Relaxed structures from a DFT study of Cu on Ge's site in GeO2 (P42/mnm)

They can include metastable forms and reference structures, such as a clean host or a free molecule. Learned potentials proposed many of the starting structures, and made any amorphous part.

A periodic cell (CuGe47O96, net moment 3 μB), relaxed in HSE06:
144
Lattice="0 8.8155 8.5845 8.8155 0 -8.5845 0 8.8155 -8.5845" pbc="T T T"
O 7.49 7.466 -14.318
Ge 8.738 8.893 -14.253
O 7.967 5.269 -12.882
Ge 6.616 6.61 -12.876
O 5.274 7.965 -12.878
O 7.937 9.693 -12.828
Ge 8.813 4.408 -11.448
O 7.465 7.466 -11.442
Ge 4.409 8.812 -11.444
O 5.75 10.172 -11.436
O 7.459 11.881 -11.436
O 7.961 5.264 -10.016
Ge 6.611 6.609 -10.013
O 5.26 7.957 -10.009
O 3.556 9.662 -10.014
O 7.96 9.671 -10.004
Ge 6.605 11.025 -10.011
O 5.257 12.374 -10.013
O 7.968 14.075 -10.014
O 7.466 3.055 -8.585
Ge 8.812 4.402 -8.586
O 5.761 5.751 -8.583
O 3.045 7.467 -8.567
O 7.463 7.465 -8.582
Ge 4.409 8.821 -8.583
Ge 8.813 8.818 -8.575
O 1.378 10.182 -8.578
O 5.757 10.168 -8.581
O 7.463 11.873 -8.581
Ge 8.81 13.222 -8.583
O 7.448 16.252 -8.578
O 5.273 3.543 -7.153
O 3.588 5.227 -7.155
O 7.961 5.26 -7.154
Ge 2.302 6.513 -7.156
Ge 6.616 6.607 -7.152
O 5.257 7.954 -7.154
O 3.558 9.671 -7.151
O 7.96 9.671 -7.15
Ge 2.201 11.03 -7.165
Ge 6.61 11.021 -7.152
O 7.959 14.072 -7.151
Ge 6.6 15.43 -7.165
O 7.942 0.873 -7.095
Ge 6.623 2.192 -7.148
O 0.875 7.94 -7.108
O 5.261 12.37 -7.149
O 5.746 1.361 -5.707
O 3.065 3.057 -5.721
O 7.455 3.07 -5.707
Ge 4.429 4.387 -5.711
Ge 8.812 4.409 -5.72
O 1.349 5.768 -5.738
O 5.759 5.751 -5.721
O 3.047 7.466 -5.738
O 7.46 7.462 -5.723
Ge 4.415 8.823 -5.726
O 1.349 10.141 -5.734
O 5.758 10.167 -5.724
O 3.049 11.866 -5.725
O 7.464 11.872 -5.724
Ge 4.407 13.224 -5.723
Ge 8.808 13.215 -5.726
O 5.764 14.582 -5.725
O 3.555 0.85 -4.289
Ge 2.206 2.205 -4.289
Ge 6.592 2.223 -4.279
O 0.858 3.564 -4.298
O 5.257 3.558 -4.277
O 3.549 5.266 -4.301
O 7.965 5.261 -4.289
Ge 2.19 6.625 -4.293
Ge 6.61 6.609 -4.289
O 0.833 7.982 -4.292
O 5.251 7.958 -4.298
O 3.546 9.663 -4.298
O 7.962 9.669 -4.3
Ge 2.206 11.015 -4.292
Ge 6.613 11.018 -4.292
O 0.85 12.356 -4.294
O 5.258 12.372 -4.297
O 3.554 14.077 -4.298
O 3.059 3.062 -2.859
Ge 4.395 4.421 -2.854
O 1.343 5.768 -2.866
O 5.753 5.757 -2.859
O 3.047 7.472 -2.866
O 7.456 7.459 -2.869
Ge 4.407 8.817 -2.863
O 1.349 10.166 -2.858
O 5.743 10.173 -2.874
O 3.057 11.872 -2.863
O 7.457 11.888 -2.874
Ge 0.004 13.222 -2.86
Ge 4.402 13.228 -2.864
O 1.361 14.558 -2.868
O 5.759 14.574 -2.863
O 3.073 16.27 -2.868
Ge 0.002 8.813 -2.837
O 7.941 9.69 -1.5
O 0.866 16.765 -1.486
Ge 2.199 2.198 -1.429
O 0.854 3.561 -1.435
O 3.546 5.269 -1.43
Ge 2.203 6.613 -1.428
Ge 6.618 6.616 -1.429
O 0.853 7.962 -1.42
O 5.255 7.961 -1.435
O 3.552 9.67 -1.431
Ge 2.206 11.02 -1.429
Ge 6.627 11.004 -1.437
O 0.858 12.371 -1.425
O 5.269 12.362 -1.443
O 3.554 14.077 -1.423
Ge 2.182 15.449 -1.438
O 3.066 3.07 -0.003
Ge 4.406 4.409 0.002
O 5.745 5.75 -0.003
O 1.348 5.758 0.001
O 3.057 7.467 0.001
Ge 4.413 8.819 -0.001
Cu 8.787 8.844 -0.03
O 1.351 10.168 0.003
O 5.761 10.165 -0.001
O 3.064 11.87 0.001
Ge 4.435 13.196 -0.018
O 1.348 14.586 0.017
O 0.85 3.557 1.436
O 3.554 5.262 1.435
Ge 2.203 6.612 1.431
O 0.852 7.963 1.433
O 5.258 7.966 1.436
O 3.555 9.67 1.431
Ge 2.208 11.015 1.432
O 0.861 12.374 1.43
O 1.35 5.757 2.861
O 3.059 7.465 2.861
Ge -0.001 8.816 2.865
Ge 4.406 8.819 2.864
O 1.353 10.17 2.862
Ge 2.202 6.613 4.289
O 0.855 7.961 4.284
Ge 0.003 8.812 5.725
O 1.356 10.174 5.715

A periodic cell (CuGe47O96, charge -1, net moment 2 μB), relaxed in HSE06:
144
Lattice="0 8.8155 8.5845 8.8155 0 -8.5845 0 8.8155 -8.5845" pbc="T T T"
O 7.457 7.457 -14.302
O 7.962 5.263 -12.877
O 5.262 7.963 -12.877
O 7.962 9.669 -12.871
Ge 6.613 11.018 -12.875
Ge 8.811 4.408 -11.446
O 7.464 7.464 -11.445
Ge 4.407 8.812 -11.446
O 5.759 10.165 -11.444
O 7.466 11.872 -11.444
O 7.96 5.265 -10.014
Ge 6.611 6.612 -10.016
O 5.265 7.96 -10.014
O 3.563 9.669 -10.018
O 7.962 9.669 -10.015
Ge 6.61 11.02 -10.014
O 5.263 12.368 -10.017
O 7.962 14.067 -10.018
O 7.464 3.06 -8.584
Ge 4.407 4.408 -8.584
Ge 8.811 4.401 -8.584
O 5.76 5.76 -8.584
O 3.059 7.464 -8.584
O 7.466 7.466 -8.584
Ge 4.4 8.811 -8.584
O 5.759 10.164 -8.584
O 7.467 11.871 -8.584
O 5.263 3.552 -7.154
O 3.551 5.264 -7.154
O 7.96 5.265 -7.154
Ge 6.611 6.612 -7.152
O 5.265 7.96 -7.154
O 7.962 9.669 -7.153
Ge 2.199 11.015 -7.161
Ge 6.61 11.02 -7.154
O 5.263 12.368 -7.151
Ge 6.616 15.432 -7.161
O 7.943 0.872 -7.097
Ge 6.631 2.184 -7.149
Ge 2.183 6.632 -7.149
O 0.872 7.944 -7.097
O 3.563 9.669 -7.149
O 7.962 14.067 -7.149
O 5.741 1.361 -5.713
O 3.056 3.057 -5.72
O 7.455 3.074 -5.713
Ge 4.407 4.408 -5.727
Ge 8.811 4.408 -5.722
O 1.36 5.742 -5.713
O 5.758 5.759 -5.72
O 3.073 7.455 -5.713
O 7.464 7.464 -5.722
Ge 0 8.816 -5.74
Ge 4.407 8.812 -5.722
O 1.358 10.174 -5.718
O 5.759 10.165 -5.724
O 3.059 11.875 -5.727
O 7.466 11.872 -5.724
Ge 4.407 13.223 -5.722
O 5.755 14.571 -5.727
O 3.553 0.853 -4.291
Ge 2.204 2.205 -4.287
O 0.852 3.553 -4.291
O 5.26 3.555 -4.29
O 3.555 5.261 -4.29
O 7.962 5.263 -4.291
Ge 2.202 6.613 -4.291
Ge 6.61 6.611 -4.287
O 0.853 7.962 -4.287
O 5.262 7.963 -4.291
O 3.553 9.668 -4.293
O 7.962 9.669 -4.296
Ge 2.204 11.02 -4.297
Ge 6.613 11.018 -4.293
O 0.852 12.369 -4.293
O 5.26 12.371 -4.293
O 3.555 14.076 -4.293
Ge 6.61 15.426 -4.297
O 3.059 3.06 -2.857
Ge 4.407 4.408 -2.861
O 1.348 5.76 -2.86
O 5.755 5.756 -2.857
O 3.056 7.467 -2.86
O 7.457 7.457 -2.866
Ge 0 8.816 -2.866
Ge 4.407 8.819 -2.861
O 1.351 10.167 -2.861
O 5.741 10.176 -2.871
O 3.056 11.872 -2.863
O 7.455 11.889 -2.871
Ge 0.003 13.223 -2.861
Ge 4.407 13.223 -2.856
O 1.36 14.557 -2.871
O 5.758 14.574 -2.863
O 3.073 16.271 -2.871
O 7.943 9.688 -1.487
O 0.872 16.759 -1.487
Ge 2.199 2.2 -1.423
O 0.852 3.564 -1.434
O 3.552 5.264 -1.433
Ge 2.204 6.611 -1.43
Ge 6.616 6.616 -1.423
O 0.853 7.963 -1.43
O 5.251 7.963 -1.434
O 3.55 9.671 -1.429
Ge 2.203 11.02 -1.431
Ge 6.631 10.999 -1.434
O 0.855 12.366 -1.43
O 5.263 12.368 -1.43
O 3.551 14.079 -1.43
Ge 2.183 15.448 -1.434
Cu -0.001 0 0.001
O 1.38 1.381 0.001
O 3.071 3.072 0.001
Ge 4.407 4.408 0.001
O 5.743 5.744 0.001
O 1.348 5.76 0.001
O 7.435 7.435 0.001
O 3.055 7.468 0.001
Ge 0 8.816 0.001
Ge 4.414 8.82 0.001
O 1.349 10.165 0.001
O 5.756 10.167 0.001
O 3.055 11.871 0.001
Ge 0.004 13.23 0.001
O 1.351 14.572 0.001
O 0.852 3.564 1.435
O 3.552 5.264 1.434
Ge 2.204 6.611 1.431
O 0.853 7.963 1.431
O 5.251 7.963 1.435
O 3.55 9.671 1.431
Ge 2.203 11.02 1.432
O 0.855 12.366 1.431
O 1.348 5.76 2.861
O 3.055 7.467 2.861
Ge 0 8.816 2.867
Ge 4.407 8.819 2.862
O 1.351 10.167 2.862
Ge 0.003 13.223 2.862
Ge 2.202 6.613 4.292
O 0.853 7.962 4.288
Ge 0 8.816 5.741
O 1.358 10.174 5.719

A periodic cell (CuGe47O96, charge -2, net moment 1 μB), relaxed in HSE06:
144
Lattice="0 8.8155 8.5845 8.8155 0 -8.5845 0 8.8155 -8.5845" pbc="T T T"
O 7.47 7.463 -14.305
Ge 8.805 8.81 -14.306
O 7.96 5.263 -12.877
Ge 6.58 6.643 -12.864
O 7.988 9.671 -12.866
O 5.302 7.921 -12.78
Ge 4.412 8.811 -11.484
O 7.503 7.442 -11.426
O 5.773 10.183 -11.445
O 7.471 11.88 -11.447
Ge 8.814 13.225 -11.442
O 7.965 5.258 -10.013
Ge 6.609 6.614 -10.014
O 5.261 7.962 -10.008
O 3.557 9.666 -10.012
O 7.957 9.665 -10.018
Ge 6.608 11.017 -10.025
O 5.26 12.368 -10.017
O 7.96 14.078 -10.014
O 7.472 3.064 -8.582
O 5.752 5.763 -8.585
O 3.056 7.465 -8.584
O 7.46 7.471 -8.585
Ge 4.408 8.815 -8.594
Ge 8.812 8.823 -8.585
O 1.358 10.158 -8.587
O 5.758 10.167 -8.584
O 3.065 11.865 -8.587
O 7.462 11.871 -8.589
Ge 4.414 13.221 -8.584
Ge 8.813 13.225 -8.576
O 5.773 14.547 -8.597
O 7.492 16.265 -8.597
O 7.989 0.857 -7.162
O 5.263 3.581 -7.163
O 3.55 5.271 -7.151
O 7.955 5.268 -7.169
Ge 2.203 6.612 -7.155
Ge 6.615 6.608 -7.154
O 0.862 7.958 -7.151
O 5.26 7.963 -7.153
O 3.555 9.668 -7.154
O 7.952 9.673 -7.151
Ge 2.201 11.022 -7.155
Ge 6.611 11.02 -7.155
O 5.265 12.361 -7.151
O 7.957 14.081 -7.151
Ge 6.573 15.465 -7.158
Ge 6.624 2.218 -7.138
O 5.859 1.451 -5.722
O 3.055 3.063 -5.723
O 7.521 3.114 -5.722
Ge 4.402 4.397 -5.722
O 1.353 5.761 -5.722
O 5.754 5.763 -5.722
O 3.059 7.467 -5.722
O 7.46 7.469 -5.722
Ge 4.407 8.816 -5.722
O 1.355 10.162 -5.723
O 5.756 10.164 -5.722
O 3.061 11.868 -5.723
O 7.462 11.87 -5.722
Ge 4.413 13.234 -5.722
O 5.76 14.568 -5.721
Ge 2.241 2.166 -4.287
Ge 6.625 2.217 -4.306
O 0.857 3.55 -4.293
O 5.264 3.582 -4.283
O 3.549 5.27 -4.293
O 7.954 5.269 -4.275
Ge 2.203 6.611 -4.29
Ge 6.614 6.609 -4.289
O 0.863 7.958 -4.293
O 5.26 7.963 -4.29
O 3.554 9.668 -4.291
O 7.953 9.674 -4.293
Ge 2.2 11.023 -4.291
Ge 6.612 11.02 -4.29
O 0.86 12.363 -4.275
O 5.265 12.36 -4.293
O 3.552 14.05 -4.282
O 3.529 0.879 -4.217
Ge 0.002 4.406 -2.868
Ge 4.401 4.41 -2.86
O 1.353 5.76 -2.855
O 5.75 5.766 -2.858
O 3.057 7.464 -2.86
O 7.457 7.473 -2.858
Ge 0.003 8.808 -2.859
Ge 4.407 8.816 -2.85
Ge 8.813 8.822 -2.86
O 1.355 10.161 -2.86
O 5.759 10.166 -2.86
O 3.062 11.868 -2.86
O 7.463 11.87 -2.855
Ge 4.415 13.22 -2.859
O 1.343 14.568 -2.863
O 3.04 16.266 -2.861
O 3.042 3.084 -2.847
O 5.781 14.536 -2.841
Ge 2.21 2.198 -1.432
O 0.854 3.553 -1.43
O 3.555 5.263 -1.428
Ge 2.206 6.615 -1.42
Ge 6.605 6.618 -1.427
O 0.858 7.966 -1.426
O 5.258 7.965 -1.432
O 3.553 9.67 -1.437
O 7.96 9.668 -1.428
Ge 2.206 11.017 -1.431
Ge 6.608 11.016 -1.42
O 0.85 12.373 -1.431
O 5.257 12.365 -1.426
O 3.557 14.082 -1.434
Ge 2.206 15.43 -1.44
O 0.855 16.779 -1.432
Ge 0.001 4.406 -0.003
O 1.344 5.751 0.003
O 3.042 7.448 0.001
Ge 4.403 8.82 0.039
O 1.312 10.189 -0.019
O 5.775 10.181 0.001
O 3.033 11.911 -0.019
Ge 4.4 13.226 -0.001
O 1.352 14.576 -0.005
Ge 0.002 17.624 0
O 3.513 9.71 1.336
O 0.861 3.546 1.415
O 3.55 5.234 1.423
Ge 2.19 6.599 1.446
O 5.286 7.937 1.357
O 0.826 7.96 1.422
Ge 2.235 10.988 1.419
O 0.855 12.368 1.432
Ge 0 4.408 2.862
O 1.293 5.702 2.862
O 2.956 7.364 2.862
Ge 0.01 8.821 2.862
Cu 4.407 8.815 2.862
O 1.344 10.168 2.861
Ge 0 13.223 2.862
Ge 2.19 6.598 4.278
O 0.825 7.959 4.302
O 1.323 10.181 5.737

A periodic cell (CuGe47O96, net moment 3 μB), relaxed in DD-r2SCAN (24.9% exact exchange):
144
Lattice="0 8.7384 8.5328 8.7384 0 -8.5328 0 8.7384 -8.5328" pbc="T T T"
O 7.429 7.404 -14.233
Ge 8.658 8.819 -14.165
O 7.896 5.226 -12.806
Ge 6.558 6.552 -12.8
O 5.231 7.893 -12.801
O 7.865 9.612 -12.75
Ge 8.737 4.369 -11.379
O 7.403 7.403 -11.374
Ge 4.371 8.735 -11.376
O 5.696 10.08 -11.367
O 7.396 11.78 -11.367
O 7.889 5.22 -9.956
Ge 6.553 6.551 -9.954
O 3.522 9.58 -9.954
Ge 6.548 10.929 -9.95
O 5.213 12.263 -9.953
O 7.897 13.954 -9.954
O 5.216 7.885 -9.95
O 7.888 9.589 -9.944
O 7.403 3.031 -8.535
Ge 8.735 4.363 -8.535
O 5.708 5.698 -8.532
O 3.022 7.403 -8.515
O 7.4 7.402 -8.531
Ge 4.37 8.743 -8.532
Ge 8.736 8.741 -8.523
O 1.363 10.088 -8.526
O 5.704 10.076 -8.529
O 7.401 11.772 -8.529
Ge 8.733 13.106 -8.532
O 7.388 16.114 -8.526
O 7.87 0.867 -7.056
Ge 6.564 2.174 -7.106
O 5.23 3.508 -7.11
O 3.558 5.18 -7.113
O 7.888 5.217 -7.111
Ge 2.286 6.452 -7.114
Ge 6.558 6.549 -7.109
O 0.87 7.868 -7.072
O 5.214 7.882 -7.112
O 3.523 9.588 -7.108
O 7.888 9.589 -7.107
Ge 2.181 10.933 -7.123
Ge 6.552 10.924 -7.109
O 5.217 12.259 -7.107
O 7.888 13.953 -7.108
Ge 6.543 15.295 -7.123
O 5.694 1.346 -5.673
O 3.041 3.032 -5.687
O 7.393 3.044 -5.673
Ge 4.391 4.347 -5.676
Ge 8.735 4.37 -5.686
O 1.336 5.715 -5.706
O 5.706 5.697 -5.687
O 3.023 7.402 -5.706
O 7.398 7.4 -5.689
Ge 4.376 8.744 -5.692
O 1.334 10.048 -5.701
O 5.705 10.075 -5.69
O 3.025 11.765 -5.691
O 7.402 11.771 -5.69
Ge 4.369 13.108 -5.689
Ge 8.732 13.101 -5.692
O 5.712 14.452 -5.691
O 3.521 0.845 -4.263
Ge 2.186 2.186 -4.263
Ge 6.534 2.204 -4.253
O 0.853 3.53 -4.272
O 5.213 3.525 -4.251
O 3.515 5.223 -4.275
O 7.893 5.217 -4.263
Ge 2.171 6.567 -4.268
Ge 6.552 6.552 -4.263
O 0.828 7.91 -4.268
O 5.208 7.885 -4.272
O 3.512 9.58 -4.273
O 7.89 9.587 -4.274
Ge 2.186 10.918 -4.267
Ge 6.554 10.922 -4.267
O 0.845 12.245 -4.269
O 5.215 12.262 -4.272
O 3.52 13.956 -4.272
O 7.394 7.397 -2.852
O 5.689 10.082 -2.858
O 7.394 11.788 -2.858
O 1.346 14.428 -2.851
O 3.048 16.13 -2.851
O 3.034 3.037 -2.841
Ge 4.356 4.382 -2.837
O 1.329 5.715 -2.85
O 5.701 5.704 -2.841
O 3.023 7.409 -2.85
Ge 0.002 8.736 -2.82
Ge 4.369 8.74 -2.846
O 1.335 10.074 -2.842
O 3.033 11.77 -2.847
Ge 0.003 13.106 -2.843
Ge 4.363 13.113 -2.848
O 5.706 14.444 -2.847
O 7.868 9.609 -1.491
O 0.859 16.617 -1.475
Ge 2.179 2.177 -1.419
O 0.849 3.526 -1.426
O 3.513 5.225 -1.421
Ge 2.183 6.555 -1.42
Ge 6.561 6.559 -1.419
O 0.849 7.89 -1.411
O 5.212 7.889 -1.426
O 3.518 9.587 -1.423
Ge 2.187 10.923 -1.421
Ge 6.567 10.91 -1.43
O 0.853 12.26 -1.417
O 5.225 12.251 -1.436
O 3.52 13.956 -1.414
Ge 2.164 15.312 -1.429
O 3.041 3.045 -0.003
Ge 4.367 4.371 0.001
O 1.334 5.705 0.001
O 5.693 5.697 -0.003
O 3.033 7.404 0.001
Ge 4.375 8.741 -0.002
Cu 8.706 8.771 -0.036
O 1.336 10.076 0.002
O 5.707 10.073 -0.002
O 3.04 11.768 0
Ge 4.397 13.079 -0.018
O 1.335 14.454 0.018
O 0.844 3.523 1.427
O 3.52 5.218 1.426
Ge 2.184 6.554 1.422
O 0.847 7.891 1.425
O 5.215 7.894 1.427
O 3.521 9.588 1.422
Ge 2.189 10.918 1.423
O 0.856 12.262 1.421
O 1.335 5.703 2.843
O 3.035 7.403 2.843
Ge -0.001 8.739 2.847
Ge 4.368 8.741 2.847
O 1.338 10.078 2.844
Ge 2.183 6.555 4.263
O 0.85 7.888 4.258
Ge 0.003 8.735 5.691
O 1.341 10.082 5.681

A periodic cell (CuGe47O96, charge -1, net moment 2 μB), relaxed in DD-r2SCAN (24.9% exact exchange):
144
Lattice="0 8.7384 8.5328 8.7384 0 -8.5328 0 8.7384 -8.5328" pbc="T T T"
O 7.395 7.395 -14.216
O 7.89 5.219 -12.799
O 5.219 7.891 -12.799
O 7.89 9.587 -12.795
Ge 6.555 10.921 -12.798
Ge 8.735 4.37 -11.377
O 7.401 7.402 -11.377
Ge 4.369 8.735 -11.377
O 5.706 10.073 -11.376
O 7.404 11.77 -11.376
O 7.888 5.222 -9.954
Ge 6.553 6.554 -9.955
O 5.222 7.889 -9.954
O 3.53 9.587 -9.958
O 7.89 9.587 -9.955
Ge 6.553 10.924 -9.954
O 5.22 12.257 -9.957
O 7.89 13.947 -9.958
O 7.401 3.036 -8.532
Ge 4.369 4.369 -8.532
Ge 8.734 4.363 -8.532
O 5.707 5.707 -8.532
O 3.036 7.401 -8.532
O 7.403 7.404 -8.532
Ge 4.362 8.735 -8.532
O 5.707 10.072 -8.532
O 7.404 11.77 -8.532
O 7.871 0.867 -7.057
Ge 6.572 2.166 -7.107
O 5.22 3.519 -7.11
O 3.518 5.22 -7.11
O 7.888 5.222 -7.111
Ge 2.166 6.572 -7.107
Ge 6.554 6.554 -7.109
O 0.866 7.872 -7.057
O 5.222 7.889 -7.111
O 3.53 9.587 -7.106
O 7.89 9.587 -7.11
Ge 2.179 10.918 -7.118
Ge 6.553 10.924 -7.11
O 5.22 12.257 -7.108
O 7.89 13.947 -7.106
Ge 6.559 15.298 -7.118
O 5.689 1.346 -5.679
O 3.032 3.033 -5.685
O 7.392 3.05 -5.679
Ge 4.369 4.369 -5.692
Ge 8.735 4.37 -5.687
O 1.346 5.689 -5.679
O 5.705 5.706 -5.685
O 3.049 7.393 -5.679
O 7.401 7.402 -5.688
Ge 0 8.739 -5.707
Ge 4.369 8.735 -5.687
O 1.343 10.082 -5.683
O 5.706 10.073 -5.689
O 3.035 11.774 -5.692
O 7.404 11.77 -5.689
Ge 4.369 13.108 -5.688
O 5.703 14.442 -5.692
O 3.519 0.848 -4.265
Ge 2.185 2.185 -4.26
O 0.847 3.52 -4.265
O 5.217 3.522 -4.264
O 3.521 5.217 -4.264
O 7.89 5.219 -4.265
Ge 2.183 6.556 -4.265
Ge 6.553 6.553 -4.26
O 0.848 7.89 -4.262
O 5.219 7.891 -4.265
O 3.519 9.586 -4.267
O 7.89 9.587 -4.269
Ge 2.185 10.924 -4.271
Ge 6.555 10.921 -4.266
O 0.847 12.258 -4.267
O 5.217 12.26 -4.268
O 3.521 13.956 -4.268
Ge 6.553 15.292 -4.271
O 5.689 10.084 -2.853
O 7.392 11.788 -2.853
O 1.346 14.428 -2.853
O 3.049 16.131 -2.853
O 3.035 3.035 -2.839
Ge 4.369 4.369 -2.844
O 1.334 5.707 -2.843
O 5.703 5.703 -2.839
O 3.031 7.404 -2.843
O 7.395 7.395 -2.848
Ge 0 8.739 -2.849
Ge 4.369 8.742 -2.844
O 1.337 10.075 -2.844
O 3.032 11.771 -2.846
Ge 0.003 13.107 -2.844
Ge 4.369 13.108 -2.84
O 5.705 14.444 -2.846
O 7.871 9.605 -1.474
O 0.866 16.61 -1.474
Ge 2.179 2.18 -1.413
O 0.848 3.53 -1.425
O 3.518 5.22 -1.424
Ge 2.185 6.553 -1.421
Ge 6.559 6.559 -1.413
O 0.848 7.89 -1.422
O 5.208 7.89 -1.425
O 3.516 9.589 -1.421
Ge 2.184 10.923 -1.423
Ge 6.572 10.905 -1.425
O 0.85 12.255 -1.421
O 5.22 12.257 -1.421
O 3.518 13.959 -1.421
Ge 2.166 15.311 -1.425
Cu 0 0 0.001
O 1.365 1.365 0.001
O 3.047 3.047 0.001
Ge 4.369 4.369 0.001
O 1.333 5.707 0.001
O 5.691 5.691 0.001
O 3.031 7.405 0.001
O 7.373 7.374 0.001
Ge 0 8.739 0.001
Ge 4.375 8.742 0.001
O 1.334 10.073 0.001
O 5.702 10.076 0.001
O 3.031 11.77 0.001
Ge 0.003 13.114 0.001
O 1.337 14.441 0.001
O 0.848 3.53 1.426
O 3.518 5.22 1.425
Ge 2.185 6.553 1.422
O 0.848 7.89 1.423
O 5.208 7.89 1.426
O 3.516 9.589 1.422
Ge 2.184 10.923 1.424
O 0.85 12.255 1.422
O 1.334 5.707 2.844
O 3.031 7.404 2.844
Ge 4.369 8.742 2.845
O 1.337 10.075 2.845
Ge 0.003 13.107 2.845
Ge 0 8.739 2.851
Ge 2.183 6.556 4.267
O 0.848 7.89 4.264
Ge 0 8.739 5.709
O 1.343 10.082 5.685

A periodic cell (CuGe47O96, charge -2, net moment 1 μB), relaxed in DD-r2SCAN (24.9% exact exchange):
144
Lattice="0 8.7384 8.5328 8.7384 0 -8.5328 0 8.7384 -8.5328" pbc="T T T"
O 7.408 7.399 -14.224
Ge 8.727 8.733 -14.221
O 7.884 5.223 -12.8
Ge 6.515 6.593 -12.798
O 7.914 9.59 -12.791
O 5.236 7.872 -12.728
Ge 8.733 4.375 -11.381
O 7.425 7.39 -11.365
Ge 4.358 8.75 -11.412
O 5.722 10.086 -11.373
O 7.409 11.776 -11.38
O 7.885 5.222 -9.953
Ge 6.544 6.563 -9.958
O 5.212 7.895 -9.952
O 7.89 9.587 -9.956
Ge 6.552 10.921 -9.965
O 5.211 12.25 -9.959
O 7.897 13.948 -9.96
O 3.516 9.591 -9.94
O 5.739 14.392 -8.559
O 7.454 16.107 -8.559
O 7.406 3.04 -8.528
Ge 8.735 4.373 -8.533
O 5.697 5.713 -8.535
O 3.033 7.4 -8.532
O 7.394 7.411 -8.535
Ge 4.367 8.741 -8.541
Ge 8.737 8.744 -8.532
O 1.337 10.072 -8.53
O 5.707 10.075 -8.532
O 3.035 11.771 -8.53
O 7.401 11.769 -8.537
Ge 4.378 13.105 -8.534
O 7.912 0.848 -7.12
Ge 6.56 2.19 -7.095
O 5.22 3.545 -7.117
O 3.516 5.225 -7.108
O 7.881 5.226 -7.122
Ge 2.185 6.553 -7.112
Ge 6.554 6.553 -7.112
O 0.859 7.887 -7.108
O 5.216 7.892 -7.111
O 3.52 9.587 -7.109
O 7.882 9.591 -7.108
Ge 2.181 10.927 -7.109
Ge 6.554 10.923 -7.112
O 5.22 12.249 -7.108
O 7.89 13.955 -7.11
Ge 6.533 15.313 -7.129
O 5.789 1.42 -5.688
O 3.03 3.04 -5.684
O 7.448 3.079 -5.688
Ge 4.363 4.358 -5.687
O 1.338 5.708 -5.688
O 5.701 5.709 -5.689
O 3.035 7.404 -5.688
O 7.398 7.406 -5.689
Ge 4.369 8.738 -5.688
O 1.34 10.071 -5.687
O 5.703 10.073 -5.688
O 3.037 11.768 -5.687
O 7.4 11.769 -5.688
Ge 4.375 13.119 -5.689
O 5.708 14.437 -5.691
Ge 6.558 2.191 -4.28
O 0.847 3.522 -4.265
O 5.217 3.543 -4.256
O 3.517 5.228 -4.267
O 7.885 5.222 -4.254
Ge 2.183 6.554 -4.264
Ge 6.557 6.55 -4.267
O 0.856 7.886 -4.267
O 5.217 7.89 -4.267
O 3.522 9.585 -4.265
O 7.879 9.59 -4.268
Ge 2.184 10.924 -4.263
Ge 6.553 10.924 -4.264
O 0.856 12.251 -4.253
O 5.221 12.252 -4.267
O 3.517 13.932 -4.258
Ge 2.205 2.164 -4.247
O 3.462 0.907 -4.135
O 2.999 3.085 -2.817
Ge 4.36 4.372 -2.841
O 1.337 5.708 -2.838
O 5.703 5.706 -2.846
O 3.031 7.402 -2.844
O 7.401 7.405 -2.846
Ge 0.001 8.733 -2.843
Ge 4.371 8.736 -2.834
Ge 8.735 8.747 -2.841
O 1.344 10.066 -2.841
O 5.705 10.077 -2.844
O 3.041 11.764 -2.841
O 7.399 11.771 -2.838
Ge 0.003 13.104 -2.842
Ge 4.374 13.106 -2.843
O 1.332 14.437 -2.848
O 5.717 14.421 -2.832
O 3.021 16.124 -2.84
Ge 2.183 2.186 -1.418
O 0.84 3.528 -1.416
O 3.527 5.227 -1.416
Ge 2.186 6.556 -1.411
Ge 6.555 6.553 -1.425
O 0.848 7.89 -1.42
O 5.221 7.886 -1.435
O 3.526 9.582 -1.424
O 7.88 9.58 -1.416
Ge 2.193 10.914 -1.417
Ge 6.551 10.921 -1.411
O 0.853 12.255 -1.423
O 5.217 12.259 -1.42
O 3.52 13.956 -1.423
Ge 2.186 15.294 -1.432
O 0.858 16.635 -1.426
O 1.329 5.701 0.005
O 3.016 7.391 -0.002
Ge 4.38 8.727 0.037
O 1.313 10.087 -0.01
O 5.717 10.092 -0.002
O 3.021 11.794 -0.01
Ge 0.005 13.102 0.005
Ge 4.363 13.109 0.001
O 1.338 14.445 -0.005
Ge 0.002 17.468 -0.001
O 5.276 7.831 1.292
O 0.853 3.516 1.412
O 3.521 5.196 1.413
Ge 2.179 6.548 1.438
O 0.824 7.887 1.416
O 3.502 9.605 1.352
Ge 2.223 10.884 1.422
O 0.854 12.254 1.424
Ge 0 4.369 2.845
O 1.29 5.659 2.845
O 2.949 7.318 2.845
Ge 0.011 8.744 2.846
Cu 4.369 8.738 2.845
O 1.329 10.078 2.848
Ge 0 13.108 2.845
Ge 2.178 6.549 4.252
O 0.826 7.891 4.277
O 1.284 10.108 5.716
